Relaxed structures: Pm-3m RuAl(110) on Fd-3m ZnGa2O4(110)

4 cells of RuAl(110) on 1 of ZnGa2O4(110), with [001] along [1-10]; the film is strained by −1.2% and −1.2% in the plane and +1.0% along its normal. The learned potential PET-MAD placed the film on the substrate, for up to three pairs of terminations. DFT then relaxed up to 6 Å on each side of the interface, with the rest of the substrate held and the rest of the film rigid, and the same atoms of each slab alone.

The interface (24 Al, 28 Ga, 56 O, 24 Ru and 14 Zn atoms), relaxed in r2SCAN+rVV10:
146
Lattice="5.8848 0 0 0 8.3223 0 0 0 46.08" pbc="T T F"
O 2.953 4.869 6.715
O 2.944 1.288 7.095
Ga 2.947 3.179 7.138
Zn 2.944 6.181 8.109
O 1.428 7.407 8.419
O 4.459 7.407 8.42
Ga 1.605 0.915 8.497
Ga 4.281 0.913 8.5
O 1.551 2.928 8.465
O 4.336 2.924 8.47
Zn 0 3.943 8.722
O 0.002 0.962 9.604
Ga 0.002 7.223 9.677
O 2.943 1.165 9.869
Ga 2.942 3.124 9.95
O 2.942 5.07 9.98
O 0.001 5.299 9.992
Zn 0 2.032 11.315
Ga 1.485 5.237 11.333
Ga 4.399 5.237 11.332
O 1.31 7.183 11.316
O 4.574 7.184 11.318
O 1.576 3.222 11.351
O 4.307 3.221 11.351
Zn 2.942 8.228 11.391
O 2.942 5.106 12.661
O 0 5.296 12.661
Ga 2.942 3.121 12.796
Ga 0 7.282 12.796
O 0 0.945 12.93
O 2.942 1.135 12.93
Ga 1.471 1.04 14.267
Ga 4.414 1.04 14.267
O 1.605 3.026 14.267
O 4.279 3.026 14.267
Zn 0 4.161 14.267
Zn 2.942 6.242 14.267
O 1.337 7.377 14.267
O 4.548 7.377 14.267
O 0 0.945 15.604
O 2.942 1.135 15.604
Ga 2.942 3.121 15.738
Ga 0 7.282 15.738
O 2.942 5.106 15.872
O 0 5.296 15.872
Zn 2.942 0 17.209
Zn 0 2.081 17.209
O 1.605 3.216 17.209
O 4.279 3.216 17.209
Ga 1.471 5.202 17.209
Ga 4.414 5.202 17.209
O 1.337 7.187 17.209
O 4.548 7.187 17.209
O 2.942 5.106 18.546
O 0 5.296 18.546
Ga 2.942 3.121 18.68
Ga 0 7.282 18.68
O 0 0.945 18.815
O 2.942 1.135 18.815
Ga 1.471 1.04 20.152
Ga 4.414 1.04 20.152
O 1.605 3.026 20.152
O 4.279 3.026 20.152
Zn 0 4.161 20.152
Zn 2.942 6.242 20.152
O 1.337 7.377 20.152
O 4.548 7.377 20.152
O 0 0.945 21.489
O 2.942 1.135 21.489
Ga 2.942 3.121 21.623
Ga 0 7.282 21.623
O 2.942 5.106 21.757
O 0 5.296 21.757
O 1.58 3.217 23.042
O 4.287 3.214 23.028
Zn 2.937 8.251 23.03
Zn 5.875 2.076 23.082
Ga 1.456 5.204 23.1
Ga 4.439 5.203 23.107
O 1.316 7.168 23.131
O 4.57 7.174 23.129
Ga 2.925 3.074 24.419
O 2.955 5.079 24.385
O 0.02 5.269 24.534
O 2.873 1.117 24.618
O 5.87 0.968 24.714
Ga 0.018 7.215 24.72
Zn 2.917 6.457 25.749
Ga 4.334 0.999 25.847
O 4.333 2.952 25.784
O 1.661 3.019 25.944
Ga 1.431 1.101 25.994
O 4.516 7.457 26.044
O 1.376 7.546 26.066
Zn 0.031 4.184 26.41
Ga 3.151 3.678 27.09
O 2.327 5.391 27.279
O 3.121 1.01 27.432
Ru 1.58 8.207 28.459
Ru 4.483 8.097 28.652
Al 3.099 6.001 28.831
Al 0.108 6.138 28.838
Al 0.119 1.819 28.876
Ru 1.514 3.947 28.949
Ru 4.73 3.984 28.911
Al 3.112 1.983 28.999
Al 0.143 8.094 30.826
Al 3.055 8.092 30.827
Ru 1.602 1.842 30.929
Ru 1.611 6.03 30.897
Ru 4.55 6.048 30.928
Ru 4.551 1.819 30.962
Al 3.097 3.945 30.997
Al 0.142 3.923 31.084
Al 0.13 6.024 33.044
Al 3.084 6.023 33.043
Ru 1.607 8.092 33.01
Ru 4.546 8.102 33.027
Al 0.148 1.855 33.073
Al 3.065 1.855 33.063
Ru 1.62 3.949 33.087
Ru 4.544 3.933 33.09
Ru 1.607 1.859 35.186
Ru 4.549 1.859 35.186
Al 0.136 3.939 35.171
Al 3.078 3.939 35.171
Ru 1.607 6.02 35.186
Ru 4.549 6.02 35.186
Al 0.136 8.1 35.171
Al 3.078 8.1 35.171
Al 0.136 1.856 37.305
Al 3.079 1.856 37.305
Ru 1.607 3.936 37.275
Ru 4.55 3.936 37.275
Al 0.136 6.017 37.305
Al 3.079 6.017 37.305
Ru 1.607 8.097 37.275
Ru 4.55 8.097 37.275
Ru 1.609 1.857 39.402
Ru 4.551 1.857 39.402
Al 0.137 3.938 39.368
Al 3.08 3.938 39.368
Ru 1.609 6.018 39.402
Ru 4.551 6.018 39.402
Al 0.137 8.099 39.368
Al 3.08 8.099 39.368

The strained slab of Pm-3m RuAl(110) alone (24 Al and 24 Ru atoms), relaxed in r2SCAN+rVV10:
48
Lattice="5.8848 0 0 0 8.3223 0 0 0 24" pbc="T T F"
Al 0.091 1.865 6.73
Al 3.033 1.866 6.73
Ru 1.562 3.946 6.712
Ru 4.505 3.946 6.712
Al 0.091 6.027 6.73
Al 3.033 6.026 6.73
Ru 1.563 8.107 6.712
Ru 4.504 8.107 6.712
Ru 1.562 1.865 8.834
Ru 4.504 1.865 8.834
Al 0.091 3.946 8.821
Al 3.033 3.946 8.821
Ru 1.562 6.026 8.834
Ru 4.504 6.026 8.834
Al 0.091 8.107 8.821
Al 3.033 8.107 8.821
Al 0.091 1.866 10.942
Al 3.033 1.866 10.942
Ru 1.562 3.946 10.933
Ru 4.504 3.946 10.933
Al 0.091 6.027 10.942
Al 3.033 6.027 10.942
Ru 1.562 8.108 10.933
Ru 4.504 8.108 10.933
Ru 1.562 1.867 13.066
Ru 4.504 1.867 13.066
Al 0.09 3.947 13.05
Al 3.033 3.947 13.05
Ru 1.562 6.028 13.066
Ru 4.504 6.028 13.066
Al 0.09 8.109 13.05
Al 3.033 8.109 13.05
Al 0.091 1.865 15.185
Al 3.033 1.865 15.185
Ru 1.562 3.945 15.155
Ru 4.504 3.945 15.155
Al 0.091 6.026 15.185
Al 3.033 6.026 15.185
Ru 1.562 8.106 15.155
Ru 4.504 8.106 15.155
Al 0.092 3.946 17.248
Al 3.034 3.946 17.248
Al 0.092 8.107 17.248
Al 3.034 8.107 17.248
Ru 1.563 1.865 17.282
Ru 4.506 1.865 17.282
Ru 1.563 6.026 17.282
Ru 4.506 6.026 17.282
